Relaxed structures: I-4 Ti3Ge(110) on Pm-3m NdZn(110)

2 cells of Ti3Ge(110) on 4 of NdZn(110), with [001] along [1-10]; the film is strained by +1.4% and +0.7% in the plane and −0.5% along its normal. The learned potential PET-MAD placed the film on the substrate, for up to three pairs of terminations. DFT then relaxed up to 6 Å on each side of the interface, with the rest of the substrate held and the rest of the film rigid, and the same atoms of each slab alone.

The interface (16 Ge, 20 Nd, 48 Ti and 20 Zn atoms), relaxed in r2SCAN+rVV10:
104
Lattice="0 5.1646 0 -14.6077 0 0 0 0 38.4" pbc="T T F"
Nd -10.955 5.149 6.518
Nd -7.303 5.149 6.518
Nd -3.651 5.149 6.518
Nd 0 5.149 6.518
Zn -12.778 2.565 6.801
Zn -9.126 2.565 6.801
Zn -5.474 2.565 6.801
Zn -1.822 2.565 6.801
Zn -12.775 0.005 9.063
Zn -9.123 0.005 9.063
Zn -5.471 0.005 9.063
Zn -1.819 0.005 9.063
Nd -10.957 2.583 9.361
Nd -7.305 2.583 9.361
Nd -3.653 2.583 9.361
Nd -0.001 2.583 9.361
Nd -10.956 0 11.942
Nd -7.304 0 11.942
Nd -3.652 0 11.942
Nd 0 0 11.942
Zn -12.782 2.582 11.942
Zn -9.13 2.582 11.942
Zn -5.478 2.582 11.942
Zn -1.826 2.582 11.942
Nd -7.302 2.533 14.374
Zn -1.753 5.077 14.438
Zn -12.815 5.088 14.51
Nd -10.961 2.541 14.555
Nd -3.637 2.549 14.588
Zn -9.001 5.042 14.61
Zn -5.589 5.055 14.616
Nd -0.056 2.464 14.751
Nd -3.647 0.026 16.939
Zn -5.778 3.111 16.869
Zn -8.73 3.046 16.96
Nd -10.751 5.095 17.069
Zn -12.718 2.225 17.192
Nd -14.508 4.792 17.277
Nd -7.24 0.631 17.378
Zn -1.963 2.413 17.555
Ti -4.518 2.886 19.253
Ti -14.497 1.752 19.416
Ti -7.156 3.888 19.362
Ti -11.968 0.589 19.517
Ti -9.771 2.804 19.53
Ge -12.398 3.215 19.514
Ge -5.046 0.326 19.667
Ti -2.417 0.373 19.706
Ge -9.316 0.228 19.948
Ge -2.047 2.953 20.099
Ti -14.434 4.529 20.649
Ti -7.136 1.693 20.659
Ti -3.991 1.698 21.736
Ti -11.264 4.263 21.724
Ti -5.611 3.959 21.848
Ti -12.892 1.47 21.877
Ti -1.056 1.494 22.128
Ti -9.896 1.667 22.121
Ti -8.35 4.033 22.092
Ti -2.646 4.315 22.192
Ti -6.803 1.836 23.367
Ti -14.1 4.424 23.373
Ge -4.591 0.246 23.789
Ge -11.858 2.844 23.794
Ti -11.478 0.284 24.3
Ge -8.826 0.482 24.307
Ti -4.174 2.867 24.3
Ge -1.522 3.064 24.307
Ti -2.085 0.471 24.696
Ti -9.389 3.053 24.696
Ti -14.049 1.63 24.82
Ti -6.745 4.212 24.82
Ti -7.221 1.629 26.256
Ti -14.525 4.211 26.256
Ti -4.573 0.454 26.38
Ti -11.877 3.036 26.38
Ti -9.786 0.257 26.775
Ge -12.435 0.494 26.768
Ti -2.482 2.839 26.775
Ge -5.131 3.077 26.768
Ge -2.069 0.233 27.299
Ge -9.373 2.815 27.299
Ti -14.465 1.843 27.732
Ti -7.161 4.425 27.732
Ti -11.363 1.69 28.871
Ti -4.059 4.273 28.871
Ti -5.588 1.455 28.973
Ti -12.892 4.037 28.973
Ti -8.359 1.431 29.299
Ti -1.055 4.014 29.299
Ti -2.594 1.677 29.374
Ti -9.898 4.259 29.374
Ti -14.144 1.903 30.464
Ti -6.84 4.486 30.464
Ge -11.851 0.325 31.044
Ge -4.547 2.907 31.044
Ti -4.188 0.346 31.286
Ti -11.492 2.929 31.286
Ge -1.605 0.435 31.63
Ge -8.909 3.017 31.63
Ti -9.337 0.409 31.705
Ti -6.724 1.745 31.712
Ti -2.034 2.991 31.705
Ti -14.028 4.327 31.712

The strained slab of I-4 Ti3Ge(110) alone (16 Ge and 48 Ti atoms), relaxed in r2SCAN+rVV10:
64
Lattice="0 5.1646 0 -14.6077 0 0 0 0 25.6" pbc="T T F"
Ti -11.869 0.47 6.718
Ti -14.463 1.726 6.687
Ti -4.565 3.052 6.718
Ti -7.16 4.308 6.687
Ge -5.019 0.469 6.766
Ge -12.323 3.051 6.765
Ti -2.408 0.392 7.039
Ti -9.712 2.974 7.039
Ge -9.344 0.356 7.23
Ge -2.04 2.939 7.23
Ti -7.089 1.887 7.922
Ti -14.393 4.469 7.922
Ti -3.985 1.68 8.981
Ti -11.289 4.262 8.98
Ti -12.871 1.426 9.071
Ti -5.567 4.008 9.071
Ti -1 1.475 9.335
Ti -8.304 4.057 9.335
Ti -9.859 1.688 9.448
Ti -2.555 4.271 9.448
Ti -6.747 1.823 10.61
Ti -14.051 4.406 10.61
Ge -4.525 0.225 11.046
Ge -11.829 2.808 11.046
Ti -11.422 0.262 11.562
Ge -8.771 0.46 11.569
Ti -4.118 2.844 11.562
Ge -1.467 3.042 11.569
Ti -2.029 0.448 11.958
Ti -9.333 3.031 11.958
Ti -13.993 1.607 12.082
Ti -6.689 4.19 12.082
Ti -7.165 1.607 13.518
Ti -14.469 4.189 13.518
Ti -4.517 0.431 13.642
Ti -11.821 3.014 13.642
Ti -9.73 0.235 14.036
Ge -12.379 0.472 14.03
Ti -2.426 2.817 14.036
Ge -5.075 3.055 14.03
Ge -2.013 0.211 14.56
Ge -9.317 2.793 14.56
Ti -14.409 1.82 14.994
Ti -7.105 4.403 14.994
Ti -11.307 1.668 16.132
Ti -4.004 4.25 16.132
Ti -5.532 1.433 16.235
Ti -12.836 4.015 16.235
Ti -8.303 1.409 16.561
Ti -2.538 1.655 16.635
Ti -0.999 3.991 16.561
Ti -9.842 4.237 16.635
Ti -14.088 1.881 17.726
Ti -6.785 4.463 17.726
Ge -11.795 0.303 18.305
Ge -4.491 2.885 18.305
Ti -4.132 0.324 18.547
Ti -11.436 2.906 18.547
Ge -1.55 0.412 18.892
Ge -8.853 2.995 18.892
Ti -9.281 0.387 18.966
Ti -6.668 1.722 18.974
Ti -1.978 2.969 18.966
Ti -13.972 4.304 18.974
